Relaxed structures: F-43m SiC(110) on Pnma GeS(100)

6 cells of SiC(110) on 5 of GeS(100), with [001] along [001]; the film is strained by +1.4% and −2.4% in the plane and −0.2% along its normal. The learned potential PET-MAD placed the film on the substrate, for up to three pairs of terminations. DFT then relaxed up to 6 Å on each side of the interface, with the rest of the substrate held and the rest of the film rigid, and the same atoms of each slab alone.

The interface (72 C, 50 Ge, 50 S and 72 Si atoms), relaxed in r2SCAN+rVV10:
244
Lattice="0 4.4093 0 -18.0104 0 0 0 0 57.6" pbc="T T F"
Ge -15.31 2.646 7.115
Ge -11.707 2.646 7.115
Ge -8.105 2.646 7.115
Ge -4.503 2.646 7.115
Ge -0.901 2.646 7.115
S -17.108 4.247 7.426
S -13.505 4.247 7.426
S -9.903 4.247 7.426
S -6.301 4.247 7.426
S -2.699 4.247 7.426
S -15.305 2.056 9.457
S -11.703 2.056 9.457
S -8.101 2.056 9.457
S -4.499 2.056 9.457
S -0.897 2.056 9.457
Ge -17.107 0.457 9.758
Ge -13.505 0.457 9.758
Ge -9.902 0.457 9.758
Ge -6.3 0.457 9.758
Ge -2.698 0.457 9.758
Ge -15.309 3.83 12.48
Ge -11.707 3.83 12.48
Ge -8.105 3.83 12.48
Ge -4.503 3.83 12.48
Ge -0.901 3.83 12.48
S -17.11 2.235 12.775
S -13.508 2.235 12.775
S -9.906 2.235 12.775
S -6.304 2.235 12.775
S -2.702 2.235 12.775
S -15.309 0.03 14.845
S -11.707 0.03 14.845
S -8.105 0.03 14.845
S -4.503 0.03 14.845
S -0.901 0.03 14.845
Ge -17.11 1.626 15.14
Ge -13.508 1.626 15.14
Ge -9.906 1.626 15.14
Ge -6.304 1.626 15.14
Ge -2.702 1.626 15.14
Ge -15.309 2.784 17.739
Ge -11.707 2.784 17.739
Ge -8.105 2.784 17.739
Ge -4.503 2.784 17.739
Ge -0.901 2.784 17.739
S -17.11 4.379 18.035
S -13.508 4.379 18.035
S -9.906 4.379 18.035
S -6.304 4.379 18.035
S -2.702 4.379 18.035
S -15.309 2.174 20.104
S -11.707 2.174 20.104
S -8.105 2.174 20.104
S -4.503 2.174 20.104
S -0.901 2.174 20.104
Ge -17.11 0.579 20.4
Ge -13.508 0.579 20.4
Ge -9.906 0.579 20.4
Ge -6.304 0.579 20.4
Ge -2.702 0.579 20.4
Ge -15.309 3.83 22.999
Ge -11.707 3.83 22.999
Ge -8.105 3.83 22.999
Ge -4.503 3.83 22.999
Ge -0.901 3.83 22.999
S -17.11 2.235 23.294
S -13.508 2.235 23.294
S -9.906 2.235 23.294
S -6.304 2.235 23.294
S -2.702 2.235 23.294
S -15.309 0.03 25.364
S -11.707 0.03 25.364
S -8.105 0.03 25.364
S -4.503 0.03 25.364
S -0.901 0.03 25.364
Ge -17.11 1.626 25.659
Ge -13.508 1.626 25.659
Ge -9.906 1.626 25.659
Ge -6.304 1.626 25.659
Ge -2.702 1.626 25.659
Ge -11.736 3.35 27.866
S -17.388 0.224 28.493
S -6.288 0.228 28.548
S -13.48 0.298 28.452
S -9.869 0.324 28.484
Ge -15.376 3.197 28.482
S -2.7 4.379 28.737
Ge -8.144 3.262 28.808
Ge -4.598 3.133 29.043
Ge -0.845 3.124 29.419
S -15.83 3.525 30.764
Ge -11.315 3.129 31.553
Ge -8.077 3.071 31.612
S -12.893 1.354 31.698
S -9.676 1.402 31.683
S -6.456 1.423 31.669
S -3.155 1.425 31.735
Ge -4.736 3.039 31.68
Ge -14.854 2.378 32.326
Ge -0.651 2.756 32.306
Si -9.616 0.436 33.636
Si -6.519 0.45 33.627
Si -3.429 0.457 33.623
C -11.135 3.786 33.569
C -8.063 3.817 33.554
C -4.982 3.825 33.572
Si -12.676 0.381 33.659
Si -15.631 0.511 33.692
Si -0.534 0.655 33.75
C -14.192 3.739 33.692
C -1.913 3.839 33.67
C -17.152 3.882 33.651
C -12.622 1.57 35.128
C -9.585 1.593 35.1
C -6.546 1.603 35.095
C -3.516 1.611 35.122
Si -11.114 2.678 35.09
Si -8.067 2.692 35.081
Si -5.018 2.701 35.092
C -15.623 1.61 35.235
Si -14.127 2.692 35.22
Si -17.089 2.785 35.195
Si -2.023 2.76 35.185
C -0.55 1.675 35.29
C -8.069 3.794 36.639
C -5.058 3.803 36.649
Si -15.592 0.519 36.742
Si -12.583 0.492 36.69
Si -9.579 0.493 36.661
Si -6.561 0.501 36.659
Si -3.557 0.524 36.682
Si -0.562 0.53 36.75
C -14.084 3.807 36.727
C -11.081 3.784 36.651
C -2.069 3.832 36.727
C -17.077 3.83 36.75
C -12.571 1.599 38.22
C -9.571 1.594 38.204
C -6.57 1.598 38.203
C -3.574 1.609 38.223
Si -17.078 2.718 38.25
Si -14.076 2.713 38.246
Si -11.073 2.711 38.214
Si -8.07 2.713 38.206
Si -5.068 2.721 38.211
Si -2.071 2.723 38.239
C -15.573 1.613 38.259
C -0.571 1.617 38.267
Si -15.576 0.512 39.764
Si -12.574 0.512 39.764
Si -9.572 0.512 39.764
Si -6.571 0.512 39.764
Si -3.569 0.512 39.764
Si -0.567 0.512 39.764
C -17.077 3.809 39.764
C -14.075 3.809 39.764
C -11.073 3.809 39.764
C -8.072 3.809 39.764
C -5.07 3.809 39.764
C -2.068 3.809 39.764
C -15.576 1.604 41.299
C -12.574 1.604 41.299
C -9.572 1.604 41.299
C -6.571 1.604 41.299
C -3.569 1.604 41.299
C -0.567 1.604 41.299
Si -17.077 2.717 41.299
Si -14.075 2.717 41.299
Si -11.073 2.717 41.299
Si -8.072 2.717 41.299
Si -5.07 2.717 41.299
Si -2.068 2.717 41.299
Si -15.576 0.512 42.834
Si -12.574 0.512 42.834
Si -9.572 0.512 42.834
Si -6.571 0.512 42.834
Si -3.569 0.512 42.834
Si -0.567 0.512 42.834
C -17.077 3.809 42.834
C -14.075 3.809 42.834
C -11.073 3.809 42.834
C -8.072 3.809 42.834
C -5.07 3.809 42.834
C -2.068 3.809 42.834
C -15.576 1.604 44.369
C -12.574 1.604 44.369
C -9.572 1.604 44.369
C -6.571 1.604 44.369
C -3.569 1.604 44.369
C -0.567 1.604 44.369
Si -17.077 2.717 44.369
Si -14.075 2.717 44.369
Si -11.073 2.717 44.369
Si -8.072 2.717 44.369
Si -5.07 2.717 44.369
Si -2.068 2.717 44.369
Si -15.575 0.515 45.903
Si -12.573 0.515 45.903
Si -9.571 0.515 45.903
Si -6.57 0.515 45.903
Si -3.568 0.515 45.903
Si -0.566 0.515 45.903
C -17.076 3.815 45.898
C -14.074 3.815 45.898
C -11.073 3.815 45.898
C -8.071 3.815 45.898
C -5.069 3.815 45.898
C -2.067 3.815 45.898
C -15.576 1.602 47.439
C -12.574 1.602 47.439
C -9.572 1.602 47.439
C -6.571 1.602 47.439
C -3.569 1.602 47.439
C -0.567 1.602 47.439
Si -17.077 2.717 47.413
Si -14.075 2.717 47.413
Si -11.073 2.717 47.413
Si -8.071 2.717 47.413
Si -5.07 2.717 47.413
Si -2.068 2.717 47.413
Si -15.577 0.516 49.021
Si -12.575 0.516 49.021
Si -9.573 0.516 49.021
Si -6.572 0.516 49.021
Si -3.57 0.516 49.021
Si -0.568 0.516 49.021
C -17.078 3.838 48.977
C -14.076 3.838 48.977
C -11.075 3.838 48.977
C -8.073 3.838 48.977
C -5.071 3.838 48.977
C -2.069 3.838 48.977
Si -17.08 2.495 50.239
Si -14.078 2.495 50.239
Si -11.076 2.495 50.239
Si -8.075 2.495 50.239
Si -5.073 2.495 50.239
Si -2.071 2.495 50.239
C -15.578 1.637 50.489
C -12.576 1.637 50.489
C -9.575 1.637 50.489
C -6.573 1.637 50.489
C -3.571 1.637 50.489
C -0.57 1.637 50.489

The strained slab of F-43m SiC(110) alone (72 C and 72 Si atoms), relaxed in r2SCAN+rVV10:
144
Lattice="0 4.4093 0 -18.0104 0 0 0 0 30.24" pbc="T T F"
C -17.075 3.837 6.687
C -14.073 3.837 6.687
C -11.071 3.838 6.687
C -8.069 3.838 6.687
C -5.068 3.837 6.687
C -2.066 3.837 6.687
Si -15.573 0.309 6.925
Si -12.572 0.309 6.925
Si -9.57 0.31 6.925
Si -6.568 0.31 6.924
Si -3.567 0.309 6.925
Si -0.565 0.309 6.925
C -15.574 1.634 8.2
C -12.572 1.634 8.2
C -9.57 1.634 8.2
C -6.569 1.634 8.2
C -3.567 1.634 8.2
C -0.565 1.634 8.2
Si -17.074 2.722 8.156
Si -14.073 2.722 8.156
Si -11.071 2.722 8.156
Si -8.069 2.723 8.156
Si -5.068 2.722 8.156
Si -2.066 2.722 8.156
C -17.075 3.801 9.745
C -14.072 3.801 9.745
C -11.071 3.801 9.745
C -8.069 3.801 9.745
C -5.067 3.801 9.745
C -2.066 3.801 9.745
Si -15.573 0.504 9.762
Si -12.572 0.504 9.762
Si -9.57 0.504 9.762
Si -6.568 0.504 9.762
Si -3.567 0.504 9.762
Si -0.565 0.505 9.762
C -15.573 1.608 11.283
C -12.572 1.608 11.283
C -9.57 1.608 11.283
C -6.568 1.608 11.283
C -3.567 1.608 11.283
C -0.565 1.609 11.283
Si -17.074 2.72 11.279
Si -14.073 2.72 11.278
Si -11.071 2.72 11.278
Si -8.069 2.72 11.278
Si -5.067 2.72 11.278
Si -2.066 2.72 11.278
Si -15.573 0.512 12.818
Si -12.571 0.512 12.818
Si -9.57 0.512 12.818
Si -6.568 0.512 12.818
Si -3.566 0.512 12.818
Si -0.564 0.512 12.818
C -17.074 3.809 12.818
C -14.072 3.809 12.818
C -11.07 3.809 12.818
C -8.069 3.809 12.818
C -5.067 3.809 12.818
C -2.065 3.809 12.818
C -15.573 1.604 14.353
C -12.571 1.604 14.353
C -9.57 1.604 14.353
C -6.568 1.604 14.353
C -3.566 1.604 14.353
C -0.565 1.604 14.353
Si -17.074 2.717 14.353
Si -14.072 2.717 14.353
Si -11.07 2.717 14.353
Si -8.069 2.717 14.353
Si -5.067 2.717 14.353
Si -2.065 2.717 14.353
Si -15.573 0.512 15.888
Si -12.571 0.512 15.888
Si -9.57 0.512 15.888
Si -6.568 0.512 15.888
Si -3.566 0.512 15.888
Si -0.564 0.512 15.888
C -17.074 3.809 15.888
C -14.072 3.809 15.888
C -11.07 3.809 15.888
C -8.069 3.809 15.888
C -5.067 3.809 15.888
C -2.065 3.809 15.888
C -15.573 1.604 17.423
C -12.571 1.604 17.423
C -9.57 1.604 17.423
C -6.568 1.604 17.423
C -3.566 1.604 17.423
C -0.565 1.604 17.423
Si -17.074 2.717 17.423
Si -14.072 2.717 17.423
Si -11.07 2.717 17.423
Si -8.069 2.717 17.423
Si -5.067 2.717 17.423
Si -2.065 2.717 17.423
Si -15.572 0.515 18.957
Si -12.57 0.515 18.957
Si -9.568 0.515 18.957
Si -6.567 0.515 18.957
Si -3.565 0.515 18.957
Si -0.563 0.515 18.957
C -17.073 3.814 18.951
C -14.072 3.814 18.951
C -11.07 3.814 18.951
C -8.068 3.814 18.951
C -5.066 3.814 18.951
C -2.065 3.814 18.951
C -15.573 1.602 20.493
C -12.571 1.602 20.493
C -9.569 1.602 20.493
C -6.568 1.602 20.493
C -3.566 1.602 20.493
C -0.564 1.602 20.493
Si -17.074 2.717 20.466
Si -14.072 2.717 20.466
Si -11.07 2.717 20.466
Si -8.069 2.717 20.466
Si -5.067 2.717 20.466
Si -2.065 2.717 20.466
C -17.075 3.838 22.03
C -14.073 3.838 22.03
C -11.072 3.838 22.03
C -8.07 3.838 22.03
C -5.068 3.838 22.03
C -2.067 3.838 22.03
Si -15.574 0.516 22.074
Si -12.572 0.516 22.074
Si -9.57 0.516 22.074
Si -6.569 0.516 22.074
Si -3.567 0.516 22.074
Si -0.565 0.516 22.074
Si -17.077 2.495 23.292
Si -14.075 2.495 23.292
Si -11.073 2.495 23.292
Si -8.072 2.495 23.292
Si -5.07 2.495 23.292
Si -2.068 2.495 23.292
C -15.575 1.637 23.542
C -12.574 1.637 23.542
C -9.572 1.637 23.542
C -6.57 1.637 23.542
C -3.568 1.637 23.542
C -0.567 1.637 23.542
